Relaxed crystal structures

SrWO4 (I41/a), relaxed in PBEsol:
{"group": "I4_1/a", "origin": 2, "cell": {"a": 5.404, "c": 11.841}, "sites": [["Sr", "4a", 0, 0.25, 0.125], ["W", "4b", 0, 0.25, 0.625], ["O", "16f", 0.1434, 0.0142, 0.7085]]}

Mg2ZnO3 (P-3m1), relaxed in r2SCAN+U:
{"group": "P-3m1", "cell": {"a": 2.991, "c": 7.307}, "sites": [["Mg", "2d", "1/3", "2/3", 0.3341], ["Zn", "1a", 0, 0, 0], ["O", "1b", 0, 0, 0.5], ["O", "2d", "1/3", "2/3", 0.8283]]}

ZnMoO4 (C2/m), relaxed in r2SCAN+U:
{"group": "C2/m", "cell": {"a": 10.305, "b": 9.296, "c": 7.029, "beta": 107.17}, "sites": [["Zn", "4g", 0, 0.681, 0], ["Zn", "4i", 0.2976, 0, 0.6426], ["Mo", "4h", 0, 0.7497, 0.5], ["Mo", "4i", 0.2305, 0, 0.0958], ["O", "8j", 0.5412, 0.1526, 0.3026], ["O", "4i", 0.3588, 0, 0.9607], ["O", "8j", 0.6346, 0.6557, 1.0288], ["O", "4i", 0.3021, 0, 0.3565], ["O", "8j", 0.6419, 0.3553, 0.609]]}
